Relaxed structures from a DFT study of interstitial H near the interface of Al2O3 on GaN(0001)

They can include metastable forms and reference structures, such as a clean host or a free molecule. Learned potentials proposed many of the starting structures, and made any amorphous part.

A periodic cell (Al52Ga75H5N75O79, charge +1), relaxed in r2SCAN:
286
Lattice="11.4785 0 0 -0.4415 11.47 0 -0.3313 -0.3754 23.6772" pbc="T T T"
N 7.859 5.499 0.037
N 0.794 10.089 0.042
N 8.737 2.461 0.104
N 2.526 4.009 0.069
N 10.951 4.788 0.115
N 6.962 8.553 0.148
N 6.539 0.174 0.22
N 0.334 1.688 0.188
N 4.749 6.264 0.166
N 3.904 9.367 0.191
N 1.682 7.064 0.253
N 10.046 7.833 0.297
N 9.155 10.892 0.288
Ga 5.162 1.487 0.658
Ga 2.159 2.2 0.682
Ga 7.353 3.74 0.666
Ga 4.311 4.469 0.742
Ga 2.544 10.629 0.739
Ga 8.296 0.738 0.837
Ga 10.471 3.013 0.754
Ga 1.222 5.241 0.786
Ga 9.574 6.001 0.793
Ga 6.555 6.75 0.766
Ga 3.483 7.571 0.805
Ga 0.342 8.359 0.833
Ga 5.672 9.831 0.814
Ga 10.967 11.338 0.794
Ga 8.68 9.083 0.874
N 5.19 1.447 2.652
N 2.114 2.21 2.656
N 10.498 2.98 2.709
N 7.396 3.732 2.67
N 4.308 4.491 2.709
N 1.227 5.261 2.733
N 9.611 6.013 2.746
N 6.531 6.788 2.729
N 3.441 7.56 2.745
N 2.541 10.624 2.718
N 10.955 11.377 2.749
N 8.283 0.699 2.766
N 0.356 8.334 2.78
N 8.719 9.09 2.798
N 5.655 9.859 2.753
Ga 3.437 0.952 3.312
Ga 0.356 1.717 3.327
Ga 5.643 3.219 3.322
Ga 2.551 3.98 3.349
Ga 4.766 6.271 3.349
Ga 3.881 9.35 3.344
Ga 6.506 0.189 3.356
Ga 8.726 2.489 3.359
Ga 10.942 4.753 3.376
Ga 7.84 5.499 3.353
Ga 1.682 7.035 3.37
Ga 10.048 7.799 3.365
Ga 6.955 8.567 3.396
Ga 0.796 10.115 3.398
Ga 9.163 10.885 3.367
N 6.513 0.182 5.311
N 3.434 0.96 5.276
N 0.351 1.724 5.288
N 8.743 2.47 5.321
N 5.648 3.228 5.288
N 2.544 3.983 5.314
N 10.945 4.756 5.336
N 7.849 5.515 5.309
N 4.762 6.289 5.308
N 1.679 7.025 5.323
N 10.047 7.799 5.321
N 6.971 8.584 5.343
N 3.888 9.341 5.299
N 9.158 10.878 5.317
N 0.784 10.111 5.399
Ga 11.333 -0.025 5.892
Ga 5.195 1.458 5.942
Ga 7.409 3.738 5.947
Ga 4.319 4.499 5.921
Ga 6.533 6.791 5.946
Ga 3.44 7.56 5.945
Ga 0.332 8.255 5.909
Ga 2.618 10.651 5.884
Ga 8.277 0.687 5.953
Ga 2.108 2.207 5.964
Ga 10.504 2.977 5.973
Ga 1.229 5.249 5.985
Ga 9.605 6.017 5.964
Ga 8.744 9.088 5.965
Ga 5.649 9.867 5.952
N 11.36 -0.045 7.877
N 8.295 0.665 7.909
N 5.176 1.448 7.892
N 2.099 2.195 7.931
N 10.523 2.954 7.938
N 7.42 3.737 7.898
N 4.315 4.509 7.867
N 9.614 6.025 7.918
N 6.546 6.81 7.892
N 3.425 7.574 7.899
N 0.347 8.296 7.906
N 8.776 9.088 7.919
N 5.636 9.877 7.902
N 2.58 10.644 7.866
N 1.22 5.263 7.961
Ga 0.78 10.13 7.967
Ga 8.74 2.449 8.539
Ga 5.641 3.234 8.501
Ga 2.577 3.978 8.544
Ga 4.775 6.295 8.489
Ga 6.984 8.61 8.514
Ga 3.876 9.353 8.541
Ga 6.514 0.2 8.552
Ga 3.43 0.943 8.59
Ga 0.354 1.685 8.633
Ga 10.907 4.748 8.585
Ga 7.846 5.523 8.558
Ga 1.688 7.049 8.587
Ga 10.063 7.786 8.599
Ga 9.183 10.873 8.576
H 0.954 9.704 9.879
N 5.637 3.247 10.424
N 4.786 6.316 10.411
N 7.005 8.658 10.445
N 6.497 0.24 10.498
N 3.404 0.907 10.544
N 8.746 2.44 10.476
N 2.608 3.959 10.507
N 7.817 5.522 10.52
N 3.859 9.37 10.48
N 9.239 10.873 10.519
N 0.354 1.614 10.627
N 10.882 4.73 10.559
N 1.697 7.018 10.572
N 10.084 7.736 10.554
N 0.836 9.95 10.859
Ga 1.232 5.193 11.018
Ga 10.477 2.916 11.149
Ga 7.396 3.707 11.052
Ga 4.386 4.549 11.071
Ga 6.519 6.861 11.077
Ga 3.497 7.577 11.096
Ga 8.786 9.099 11.105
Ga 5.653 9.913 11.06
Ga 8.287 0.66 11.177
Ga 5.163 1.518 11.168
Ga 2.133 2.201 11.22
Ga 9.53 5.995 11.287
Ga 2.615 10.617 11.291
Ga 0.32 8.129 11.379
Ga -0.53 11.283 11.351
H 8.336 0.58 12.708
O 1.099 5.024 12.848
O 6.608 7.389 12.835
O 4.807 1.929 12.935
O 7.321 3.358 12.871
O 4.784 4.772 12.91
O 3.897 7.505 12.892
O 9.103 8.965 12.93
O 5.348 9.99 12.873
O 1.835 2.443 13.053
O 10.392 2.991 13.081
O 9.048 6.128 13.141
O -0.248 10.736 13.136
O 2.587 10.847 13.145
O 0.23 7.826 13.241
Al 5.606 3.301 13.746
Al 8.164 7.676 13.678
Al 0.499 3.583 13.803
Al 5.318 8.374 13.815
Al 8.723 2.899 13.895
Al 4.048 6.058 13.919
Al 0.852 6.348 13.992
Al 4.205 10.884 13.956
Al 10.575 9.216 14.121
Al 1.143 11.161 14.356
Al 2.831 2.41 14.55
O 8.646 1.324 14.752
O -0.291 5.206 14.84
O 2.457 6.177 14.766
Al 9.343 5.73 14.929
O 6.978 8.623 14.857
O 5.527 0.485 15.024
O 4.121 3.597 14.996
O 4.285 9.416 14.983
O 5.101 6.853 15.06
O 9.641 7.627 15.113
O 0.413 0.795 15.209
O 6.652 2.98 15.226
O 8.971 4.014 15.19
O 9.44 10.254 15.243
O 3.025 0.764 15.256
O 0.71 9.632 15.251
Al 10.139 0.514 15.391
O 1.355 3.154 15.365
Al 7.021 1.18 15.604
O 7.538 5.945 15.663
Al 7.954 9.646 15.96
Al 6.509 7.319 16.137
Al 7.455 4.225 16.294
Al 4.49 0.853 16.515
Al 2.444 6.506 16.508
Al -0.142 5.085 16.646
O 7.242 11.1 16.57
Al 0.621 1.995 16.657
Al 4.338 3.969 16.73
Al 4.085 9.169 16.674
O 10.311 1.482 16.848
O 0.749 6.551 16.833
O 2.606 8.227 16.846
Al 0.976 9.073 16.899
O 9.742 5.828 16.97
Al 9.614 7.613 17.035
O 7.964 8.275 17.096
O 6.142 1.455 17.217
O 3.805 2.38 17.291
O 5.915 4.533 17.368
O 3.217 5.217 17.421
O 5.332 8.054 17.356
O 10.762 8.903 17.443
O 0.031 3.585 17.524
O 3.98 10.762 17.468
O 8.494 3.831 17.78
Al 9.524 2.459 18.049
Al 7.128 0.373 18.091
O 1.502 1.407 18.139
O 1.552 9.851 18.478
Al 9.056 5.367 18.707
O 8.477 1.185 18.776
Al 3.295 2.325 18.982
O 9.691 7.224 19.012
Al 5.07 7.68 19.071
Al 10.268 9.313 19.122
Al 1.529 -0.021 19.209
Al 5.887 4.642 19.198
O 5.899 10.794 19.262
O -0.634 11.028 19.31
Al 0.307 3.47 19.391
O 2.136 3.682 19.374
Al 2.92 5.328 19.378
O 4.641 6.014 19.425
O 1.658 6.647 19.442
O 3.743 8.813 19.431
O 8.679 10.126 19.362
Al 4.087 10.654 19.369
O 10.548 2.207 19.505
O 10.698 4.963 19.468
O 3.391 0.604 19.605
Al 9.858 0.504 19.687
O 4.808 3.273 19.673
O 7.527 5.216 19.708
Al 1.938 8.449 19.656
Al -0.205 6.673 19.83
O 6.498 8.095 19.943
Al 7.11 9.69 19.871
O 0.108 8.509 20.088
O 1.576 -0.282 21.142
O 6.726 2.079 21.342
O 0.528 3.616 21.315
O 3.034 5.151 21.305
O 3.974 10.623 21.331
O 9.324 0.632 21.419
Al 5.237 2.94 21.549
O 5.801 4.772 21.533
O 2.035 8.645 21.477
O 3.402 2.287 21.55
O 8.954 3.859 21.578
Al 7.597 5.134 21.647
O 10.786 6.324 21.569
O 7.239 9.76 21.642
Al 3.161 0.458 21.673
O 8.022 6.922 21.73
O 4.827 7.644 21.746
O 10.024 9.266 21.75
Al 0.471 9.591 21.767
Al 8.342 2.135 21.892
Al 2.231 3.647 21.852
Al 10.601 4.521 21.906
Al 6.63 8.069 21.886
Al 4.475 5.898 21.979
Al 3.661 9.003 22.01
Al 9.627 7.529 22.147
Al 8.762 10.48 22.144
H -0.023 1.286 22.843
H 6.243 -0.231 22.876
H 1.342 6.72 22.909
N 5.259 2.867 23.646
N 3.091 0.511 23.651

A periodic cell (Al52Ga75H5N75O79, charge +1), relaxed in r2SCAN:
286
Lattice="11.4785 0 0 -0.4415 11.47 0 -0.3313 -0.3754 23.6772" pbc="T T T"
N 7.86 5.501 0.04
N 0.793 10.091 0.038
N 8.739 2.461 0.111
N 2.525 4.009 0.08
N 10.953 4.79 0.126
N 6.538 0.176 0.23
N 0.335 1.691 0.191
N 4.747 6.268 0.169
N 6.961 8.556 0.152
N 3.903 9.368 0.191
N 1.683 7.065 0.253
N 10.045 7.835 0.294
N 9.154 10.892 0.287
Ga 5.159 1.488 0.669
Ga 2.158 2.198 0.697
Ga 7.354 3.741 0.672
Ga 4.311 4.472 0.75
Ga 2.544 10.631 0.741
Ga 8.298 0.736 0.847
Ga 10.473 3.012 0.766
Ga 1.224 5.246 0.799
Ga 9.574 6.007 0.802
Ga 6.554 6.753 0.771
Ga 3.481 7.576 0.816
Ga 0.342 8.361 0.831
Ga 5.669 9.832 0.823
Ga 10.965 11.34 0.795
Ga 8.682 9.086 0.882
N 5.184 1.447 2.662
N 2.112 2.207 2.67
N 10.5 2.978 2.719
N 7.394 3.733 2.675
N 4.306 4.494 2.715
N 1.226 5.267 2.744
N 6.529 6.79 2.733
N 2.539 10.627 2.71
N 10.952 11.379 2.742
N 8.285 0.697 2.776
N 9.61 6.018 2.754
N 3.436 7.566 2.756
N 0.353 8.334 2.771
N 8.72 9.093 2.807
N 5.648 9.859 2.762
Ga 3.432 0.943 3.333
Ga 0.353 1.706 3.346
Ga 5.639 3.219 3.328
Ga 6.505 0.19 3.361
Ga 8.725 2.489 3.364
Ga 2.548 3.981 3.355
Ga 10.94 4.753 3.382
Ga 7.838 5.502 3.356
Ga 4.761 6.276 3.354
Ga 1.673 7.046 3.387
Ga 10.055 7.805 3.381
Ga 6.954 8.571 3.401
Ga 3.869 9.36 3.364
Ga 0.794 10.116 3.395
Ga 9.173 10.887 3.385
N 6.514 0.183 5.316
N 3.423 0.942 5.299
N 0.347 1.703 5.31
N 8.739 2.471 5.326
N 5.642 3.226 5.294
N 2.539 3.985 5.32
N 10.941 4.752 5.341
N 7.846 5.517 5.313
N 4.756 6.293 5.313
N 1.664 7.041 5.342
N 10.058 7.806 5.337
N 6.964 8.588 5.348
N 3.866 9.356 5.322
N 9.175 10.881 5.338
N 0.78 10.109 5.351
Ga 5.186 1.451 5.941
Ga 7.405 3.738 5.946
Ga 4.314 4.502 5.921
Ga 6.528 6.794 5.945
Ga 3.431 7.568 5.948
Ga 11.376 -0.069 5.95
Ga 8.283 0.684 5.952
Ga 2.104 2.205 5.965
Ga 10.505 2.968 5.971
Ga 1.223 5.259 5.981
Ga 9.607 6.023 5.96
Ga 0.339 8.312 5.964
Ga 8.742 9.09 5.964
Ga 5.634 9.871 5.951
Ga 2.553 10.636 5.95
N -0.104 -0.066 7.922
N 8.289 0.668 7.912
N 5.173 1.45 7.894
N 2.095 2.201 7.936
N 10.517 2.954 7.941
N 7.415 3.737 7.899
N 4.312 4.513 7.869
N 9.607 6.021 7.917
N 6.539 6.812 7.895
N 3.42 7.577 7.907
N 0.341 8.316 7.936
N 8.765 9.088 7.923
N 5.63 9.882 7.906
N 2.531 10.636 7.916
N 1.214 5.26 7.961
Ga 0.752 10.124 8.448
Ga 6.51 0.203 8.548
Ga 8.735 2.45 8.534
Ga 5.635 3.236 8.496
Ga 2.574 3.981 8.538
Ga 4.767 6.3 8.486
Ga 6.976 8.612 8.507
Ga 3.868 9.366 8.532
Ga 3.426 0.94 8.577
Ga 0.349 1.684 8.616
Ga 10.901 4.748 8.576
Ga 7.84 5.524 8.552
Ga 1.672 7.047 8.568
Ga 10.06 7.783 8.582
Ga 9.18 10.876 8.56
H 1.6 9.246 10.131
N 5.637 3.257 10.422
N 4.78 6.322 10.411
N 6.994 8.661 10.442
N 6.498 0.243 10.501
N 3.415 0.945 10.54
N 8.747 2.439 10.476
N 2.605 3.974 10.504
N 7.81 5.522 10.517
N 10.053 7.729 10.545
N 3.85 9.38 10.487
N 9.248 10.861 10.513
N 0.364 1.611 10.627
N 10.88 4.731 10.556
N 1.688 7.032 10.573
N 0.924 9.898 10.55
Ga 7.395 3.71 11.047
Ga 1.229 5.203 11.011
Ga 10.475 2.922 11.145
Ga 4.385 4.557 11.069
Ga 6.514 6.862 11.071
Ga 3.498 7.579 11.103
Ga 8.768 9.094 11.098
Ga 5.649 9.915 11.059
Ga 8.286 0.662 11.174
Ga 5.175 1.534 11.169
Ga 2.14 2.224 11.217
Ga -0.121 -0.146 11.339
Ga 9.519 5.987 11.284
Ga 0.271 8.126 11.343
Ga 2.638 10.68 11.277
H 8.363 0.567 12.704
O 1.099 5.023 12.841
O 6.599 7.386 12.83
O 4.807 1.931 12.938
O 7.319 3.358 12.868
O 4.78 4.775 12.91
O 3.89 7.505 12.898
O 9.097 8.955 12.921
O 5.347 9.991 12.874
O 1.838 2.449 13.05
O -0.192 10.677 13.034
O 10.392 2.991 13.075
O 9.044 6.124 13.141
O 2.586 10.848 13.127
O 0.228 7.829 13.212
Al 5.604 3.307 13.747
Al 8.153 7.668 13.672
Al 0.499 3.584 13.8
Al 5.313 8.373 13.815
Al 8.721 2.904 13.889
Al 4.041 6.058 13.924
Al 0.849 6.349 13.977
Al 4.205 10.885 13.956
Al 10.57 9.188 14.106
Al 1.145 11.16 14.328
Al 2.834 2.411 14.546
O 8.637 1.329 14.74
O -0.289 5.208 14.834
O 2.446 6.182 14.767
Al 9.343 5.731 14.93
O 6.976 8.622 14.85
O 5.521 0.487 15.024
O 4.118 3.602 14.995
O 4.278 9.418 14.982
O 0.388 0.795 15.135
O 5.098 6.854 15.059
O 9.655 7.63 15.104
O 3.015 0.758 15.244
O 6.648 2.984 15.227
O 8.974 4.013 15.187
O 0.698 9.64 15.228
O 9.438 10.254 15.202
Al 10.122 0.512 15.374
O 1.353 3.147 15.362
Al 7.016 1.184 15.602
O 7.536 5.946 15.65
Al 7.96 9.645 15.946
Al 6.508 7.32 16.135
Al 7.458 4.226 16.294
Al 4.489 0.851 16.518
Al 2.43 6.503 16.512
Al 0.618 1.975 16.634
Al -0.153 5.07 16.644
O 7.257 11.103 16.558
Al 4.343 3.972 16.729
Al 4.078 9.165 16.674
O 10.319 1.452 16.837
O 2.589 8.23 16.83
O 0.743 6.523 16.858
Al 0.974 9.101 16.89
O 9.733 5.828 16.954
Al 9.62 7.612 17.036
O 7.969 8.275 17.081
O 6.145 1.448 17.216
O 3.811 2.381 17.289
O 5.921 4.535 17.368
O 3.224 5.22 17.416
O 5.329 8.053 17.352
O 10.761 8.915 17.432
O -0.003 3.558 17.511
O 3.976 10.76 17.464
O 8.502 3.826 17.775
Al 9.556 2.464 18.034
Al 7.145 0.373 18.087
O 1.499 1.379 18.096
O 1.551 9.856 18.471
Al 9.058 5.363 18.701
O 8.493 1.194 18.763
Al 3.318 2.333 18.988
O 9.694 7.225 18.995
Al 5.07 7.681 19.071
Al 10.268 9.316 19.119
Al 1.529 -0.017 19.201
Al 5.893 4.647 19.202
O 5.903 10.799 19.255
O -0.634 11.027 19.313
Al 0.31 3.475 19.39
O 2.135 3.678 19.351
O 10.709 4.968 19.441
Al 2.923 5.326 19.379
O 4.644 6.015 19.422
O 1.666 6.648 19.445
O 3.742 8.817 19.419
O 8.675 10.127 19.352
Al 4.089 10.658 19.367
O 10.564 2.203 19.505
O 3.391 0.61 19.598
Al 9.86 0.508 19.686
O 4.815 3.276 19.673
O 7.534 5.215 19.707
Al 1.938 8.451 19.652
Al -0.201 6.673 19.821
O 6.498 8.098 19.94
Al 7.11 9.692 19.871
O 0.108 8.507 20.078
O 1.579 -0.277 21.136
O 6.73 2.087 21.345
O 0.533 3.631 21.312
O 3.039 5.144 21.302
O 3.973 10.625 21.325
O 9.321 0.633 21.417
O 3.402 2.292 21.547
O 5.803 4.777 21.533
O 2.035 8.651 21.472
Al 5.241 2.944 21.56
O 8.961 3.861 21.581
O 10.779 6.321 21.558
O 7.238 9.763 21.64
Al 3.16 0.462 21.677
Al 7.601 5.136 21.652
O 8.019 6.925 21.729
O 4.826 7.647 21.743
O 10.023 9.267 21.742
Al 0.472 9.597 21.766
Al 8.345 2.137 21.899
Al 2.232 3.648 21.867
Al 10.605 4.522 21.922
Al 6.629 8.072 21.89
Al 4.474 5.9 21.984
Al 3.66 9.007 22.013
Al 9.626 7.53 22.145
Al 8.761 10.481 22.146
H -0.019 1.294 22.846
H 6.243 -0.229 22.886
H 1.348 6.717 22.909
N 5.259 2.869 23.65
N 3.091 0.515 23.651

A periodic cell (Al52Ga75H5N75O79, charge +1), relaxed in r2SCAN:
286
Lattice="11.4785 0 0 -0.4415 11.47 0 -0.3313 -0.3754 23.6772" pbc="T T T"
N 7.86 5.497 0.034
N 0.793 10.086 0.038
N 8.739 2.458 0.105
N 2.525 4.007 0.08
N 10.955 4.787 0.124
N 6.965 8.555 0.146
N 6.541 0.175 0.225
N 0.337 1.687 0.179
N 4.749 6.267 0.169
N 3.907 9.364 0.19
N 1.685 7.063 0.259
N 10.047 7.835 0.295
N 9.154 10.891 0.28
Ga 5.161 1.484 0.663
Ga 2.159 2.192 0.687
Ga 7.356 3.738 0.665
Ga 4.316 4.466 0.736
Ga 2.546 10.63 0.73
Ga 8.3 0.734 0.843
Ga 10.475 3.006 0.754
Ga 1.225 5.244 0.798
Ga 9.573 6.004 0.79
Ga 6.56 6.752 0.761
Ga 3.483 7.574 0.815
Ga 0.344 8.357 0.832
Ga 5.675 9.831 0.814
Ga 10.964 11.34 0.785
Ga 8.683 9.088 0.876
N 5.189 1.441 2.659
N 2.113 2.196 2.661
N 10.503 2.967 2.709
N 7.4 3.729 2.67
N 4.315 4.485 2.701
N 9.61 6.015 2.742
N 6.539 6.79 2.723
N 2.543 10.626 2.697
N 10.953 11.378 2.731
N 8.291 0.692 2.773
N 1.231 5.264 2.754
N 3.439 7.562 2.766
N 0.358 8.329 2.781
N 8.723 9.095 2.801
N 5.657 9.858 2.753
Ga 3.437 0.937 3.331
Ga 0.355 1.698 3.348
Ga 5.647 3.211 3.323
Ga 2.561 3.963 3.329
Ga 4.778 6.263 3.329
Ga 3.878 9.371 3.344
Ga 6.513 0.187 3.359
Ga 8.728 2.483 3.361
Ga 10.93 4.743 3.357
Ga 7.842 5.496 3.351
Ga 1.676 7.043 3.391
Ga 10.047 7.801 3.365
Ga 6.958 8.57 3.397
Ga 0.799 10.126 3.378
Ga 9.181 10.886 3.391
N 6.524 0.183 5.312
N 3.431 0.93 5.297
N 0.351 1.694 5.312
N 8.74 2.464 5.321
N 5.65 3.22 5.288
N 2.562 3.957 5.291
N 10.922 4.734 5.315
N 7.856 5.511 5.308
N 4.786 6.273 5.286
N 10.044 7.803 5.321
N 6.967 8.586 5.345
N 3.88 9.376 5.299
N 0.789 10.126 5.327
N 9.189 10.879 5.345
N 1.67 7.036 5.403
Ga 5.192 1.445 5.943
Ga 7.411 3.733 5.947
Ga 4.327 4.491 5.915
Ga 1.211 5.175 5.891
Ga 6.548 6.79 5.946
Ga 3.513 7.585 5.863
Ga 0.296 8.368 5.91
Ga 11.389 -0.076 5.991
Ga 8.292 0.679 5.959
Ga 2.111 2.183 5.968
Ga 10.502 2.949 5.973
Ga 9.611 6.021 5.96
Ga 8.739 9.094 5.975
Ga 5.647 9.878 5.955
Ga 2.551 10.63 5.968
N 3.477 7.581 7.845
N 8.298 0.665 7.914
N 5.178 1.449 7.892
N 2.101 2.195 7.932
N 10.522 2.947 7.936
N 7.42 3.739 7.899
N 4.317 4.514 7.862
N 1.211 5.204 7.898
N 9.617 6.024 7.915
N 6.549 6.812 7.894
Ga 1.69 7.016 7.925
N 0.338 8.323 7.903
N 8.777 9.084 7.929
N 5.637 9.88 7.905
N 2.536 10.621 7.921
N -0.066 -0.103 7.95
Ga 8.739 2.448 8.542
Ga 5.641 3.231 8.501
Ga 2.588 3.965 8.541
Ga 4.785 6.291 8.492
Ga 6.985 8.616 8.519
Ga 3.872 9.372 8.542
Ga 6.516 0.205 8.557
Ga 3.429 0.93 8.583
Ga 0.352 1.666 8.63
Ga 10.894 4.74 8.577
Ga 7.849 5.526 8.559
Ga 10.07 7.782 8.606
Ga 0.8 10.084 8.624
Ga 9.198 10.878 8.583
H 1.594 7.36 9.879
N 5.63 3.264 10.426
N 4.782 6.335 10.413
N 6.488 0.26 10.505
N 3.399 0.932 10.538
N 8.742 2.459 10.478
N 2.597 3.995 10.499
N 10.88 4.751 10.547
N 7.823 5.538 10.521
N 6.991 8.67 10.451
N 3.857 9.383 10.48
N 9.219 10.892 10.53
N 0.348 1.644 10.626
N 10.084 7.763 10.564
N 0.801 10.018 10.589
N 1.696 7.074 10.849
Ga 1.211 5.196 11.035
Ga 10.473 2.93 11.149
Ga 7.393 3.723 11.052
Ga 4.381 4.566 11.075
Ga 6.525 6.873 11.082
Ga 8.766 9.121 11.11
Ga 5.644 9.936 11.069
Ga 8.281 0.678 11.182
Ga 5.146 1.532 11.174
Ga 2.125 2.22 11.209
Ga 3.558 7.62 11.152
Ga 2.54 10.623 11.218
Ga 9.537 6.024 11.292
Ga -0.513 11.287 11.307
Ga 0.272 8.318 11.41
H 8.316 0.62 12.714
O 6.604 7.388 12.844
O 4.775 1.966 12.939
O 7.314 3.375 12.872
O 4.782 4.796 12.909
O 1.084 5.041 12.857
O 3.914 7.517 12.933
O 9.083 8.971 12.936
O 5.343 9.994 12.882
O 1.833 2.471 13.04
O 10.388 3.011 13.079
O 9.05 6.134 13.146
O -0.237 10.695 13.092
O 2.563 10.833 13.098
O 0.202 7.869 13.258
Al 5.604 3.324 13.746
Al 8.158 7.676 13.686
Al 0.498 3.593 13.807
Al 5.323 8.384 13.835
Al 8.719 2.909 13.891
Al 4.043 6.06 13.948
Al 4.173 10.884 13.946
Al 0.833 6.376 13.988
Al 10.561 9.218 14.128
Al 1.134 11.157 14.321
Al 2.847 2.418 14.521
O 8.643 1.335 14.752
O -0.295 5.221 14.847
O 2.437 6.199 14.771
Al 9.338 5.734 14.937
O 6.97 8.624 14.868
O 5.522 0.486 15.006
O 4.115 3.63 14.99
O 4.268 9.423 14.987
O 5.097 6.851 15.087
O 9.632 7.633 15.12
O 0.401 0.807 15.158
O 3.03 0.759 15.217
O 6.644 2.986 15.225
O 8.97 4.016 15.192
O 9.434 10.259 15.239
O 0.705 9.656 15.258
Al 10.134 0.519 15.379
O 1.365 3.154 15.36
Al 7.013 1.181 15.593
O 7.535 5.947 15.664
Al 7.953 9.648 15.965
Al 6.508 7.32 16.151
Al 7.454 4.225 16.296
Al 4.489 0.852 16.501
Al 2.428 6.509 16.518
Al 0.626 1.988 16.637
O 7.239 11.103 16.564
Al 4.338 3.978 16.727
Al -0.153 5.08 16.652
Al 4.075 9.17 16.677
O 10.325 1.459 16.846
O 0.742 6.532 16.871
O 2.591 8.232 16.852
Al 0.975 9.104 16.905
O 9.732 5.831 16.971
Al 9.614 7.616 17.044
O 7.963 8.278 17.103
O 6.137 1.454 17.207
O 3.804 2.381 17.272
O 5.916 4.535 17.37
O 3.219 5.223 17.422
O 5.328 8.065 17.363
O 10.762 8.91 17.446
O 0.007 3.569 17.515
O 3.971 10.768 17.465
O 8.498 3.827 17.779
Al 9.546 2.463 18.036
Al 7.131 0.381 18.085
O 1.51 1.398 18.117
O 1.554 9.861 18.485
Al 9.055 5.364 18.707
O 8.484 1.193 18.764
Al 3.29 2.326 18.963
O 9.692 7.227 19.013
Al 5.067 7.683 19.076
Al 10.267 9.316 19.127
Al 1.527 -0.014 19.211
Al 5.885 4.643 19.2
O 5.898 10.802 19.256
O -0.634 11.031 19.314
Al 0.306 3.474 19.391
O 2.131 3.681 19.359
Al 2.921 5.326 19.379
O 4.641 6.016 19.428
O 3.742 8.82 19.432
O 8.677 10.131 19.361
Al 4.085 10.661 19.366
O 10.556 2.205 19.505
O 10.703 4.966 19.457
O 1.665 6.648 19.453
O 3.389 0.613 19.606
Al 9.856 0.507 19.682
O 4.801 3.274 19.666
O 7.527 5.213 19.709
Al 1.939 8.451 19.657
Al -0.2 6.673 19.826
O 6.499 8.098 19.941
Al 7.106 9.695 19.866
O 0.11 8.51 20.087
O 1.576 -0.277 21.143
O 6.728 2.087 21.337
O 0.531 3.622 21.316
O 3.035 5.146 21.307
O 3.975 10.627 21.329
O 9.32 0.635 21.414
Al 5.235 2.94 21.547
O 5.799 4.772 21.533
O 2.036 8.649 21.478
O 3.403 2.292 21.558
O 8.959 3.861 21.581
Al 7.598 5.133 21.646
O 10.786 6.323 21.567
O 7.234 9.765 21.638
Al 3.163 0.463 21.672
O 8.021 6.922 21.729
O 4.828 7.645 21.744
O 10.021 9.266 21.742
Al 0.472 9.593 21.764
Al 8.343 2.136 21.891
Al 2.231 3.646 21.863
Al 10.605 4.522 21.915
Al 6.631 8.072 21.883
Al 4.474 5.9 21.979
Al 3.663 9.006 22.009
Al 9.627 7.53 22.143
Al 8.759 10.482 22.137
H -0.016 1.29 22.834
H 6.247 -0.228 22.88
H 1.35 6.715 22.916
N 3.094 0.512 23.647
N 5.263 2.864 23.645
